Relaxed structures: P-6m2 ZrTe(10-11) on P63/mmc Ti(0001)

3 cells of ZrTe(10-11) on 8 of Ti(0001), with [1-10-1] along [5-4-10]; the film is strained by +3.2% and +0.0% in the plane and −0.8% along its normal. The learned potential PET-MAD placed the film on the substrate, for up to three pairs of terminations. DFT then relaxed up to 6 Å on each side of the interface, with the rest of the substrate held and the rest of the film rigid, and the same atoms of each slab alone.

The interface (15 Te, 40 Ti and 15 Zr atoms), relaxed in r2SCAN+rVV10:
70
Lattice="-1.465 7.6124 0 -7.325 -2.5375 0 0 0 35.84" pbc="T T F"
Ti -5.869 -1.69 7.013
Ti -7.334 0.847 7.013
Ti -4.404 0.847 7.013
Ti -1.474 0.847 7.013
Ti -5.869 3.385 7.013
Ti -2.939 3.385 7.013
Ti -4.404 5.922 7.013
Ti -1.474 5.922 7.013
Ti -7.325 -0.847 9.184
Ti -4.395 -0.847 9.184
Ti -5.86 1.691 9.184
Ti -2.93 1.69 9.184
Ti -7.325 4.228 9.184
Ti -4.395 4.228 9.184
Ti -1.465 4.228 9.184
Ti -2.93 6.765 9.184
Ti -5.86 -1.692 11.544
Ti -7.325 0.846 11.544
Ti -4.395 0.846 11.544
Ti -1.465 0.846 11.544
Ti -5.86 3.383 11.544
Ti -2.93 3.383 11.544
Ti -4.395 5.921 11.544
Ti -1.465 5.921 11.544
Ti -7.373 -0.819 13.798
Ti -4.244 -0.771 13.777
Ti -2.974 1.74 13.832
Ti -7.316 4.059 13.779
Ti -1.53 4.242 13.831
Ti -5.836 1.659 13.932
Ti -2.892 6.76 13.933
Ti -4.498 4.288 13.997
Ti -5.711 -1.78 15.669
Ti -4.484 0.697 16.133
Ti -7.445 0.873 16.075
Ti -1.549 0.936 16.076
Ti -2.98 3.412 16.128
Ti -1.383 6.071 16.134
Ti -5.942 3.326 16.343
Ti -4.387 6.018 16.346
Zr -6.873 5.655 18.313
Zr -3.236 1.461 18.487
Zr -1.421 4.603 18.486
Te -0.869 -0.172 18.638
Te -6.149 0.831 18.638
Te -4.326 4.184 18.665
Zr -0.525 1.99 20.786
Zr -5.881 2.83 20.808
Zr -3.93 6.208 20.808
Te -6.809 5.618 21.249
Te -3.379 1.374 21.338
Te -1.419 4.768 21.338
Zr -5.017 0.072 23.322
Zr -3.063 3.455 23.322
Zr -8.435 4.301 23.322
Te -0.547 2.003 23.754
Te -5.919 2.848 23.754
Te -3.966 6.232 23.754
Zr -2.179 0.691 25.876
Zr -7.551 1.537 25.876
Zr -5.597 4.92 25.876
Te -5.048 0.091 26.21
Te -3.094 3.474 26.21
Te -8.466 4.32 26.21
Zr -6.89 -1.102 28.082
Zr -4.936 2.282 28.082
Zr -2.983 5.665 28.082
Te -2.309 0.766 28.844
Te -7.68 1.612 28.844
Te -5.727 4.995 28.844

The strained slab of P-6m2 ZrTe(10-11) alone (15 Te and 15 Zr atoms), relaxed in r2SCAN+rVV10:
30
Lattice="-1.465 7.6124 0 -7.325 -2.5375 0 0 0 24" pbc="T T F"
Te -0.694 -0.172 6.812
Te -6.064 0.672 6.812
Te -4.11 4.057 6.812
Zr -3.183 1.264 6.999
Zr -1.227 4.65 6.999
Zr -6.601 5.491 6.999
Zr -0.53 1.989 9.038
Zr -5.901 2.835 9.036
Zr -3.948 6.218 9.038
Te -3.404 1.393 9.722
Te -1.452 4.777 9.722
Te -6.823 5.623 9.722
Zr -5.072 0.101 11.684
Zr -3.119 3.485 11.684
Zr -8.491 4.331 11.684
Te -0.603 2.032 12.116
Te -5.975 2.878 12.116
Te -4.021 6.262 12.116
Zr -2.235 0.721 14.238
Zr -7.606 1.567 14.238
Zr -5.653 4.95 14.238
Te -5.103 0.121 14.572
Te -3.15 3.504 14.572
Te -8.522 4.35 14.572
Zr -6.945 -1.072 16.444
Zr -4.992 2.311 16.444
Zr -3.039 5.695 16.444
Te -2.364 0.795 17.206
Te -7.736 1.641 17.206
Te -5.783 5.025 17.206
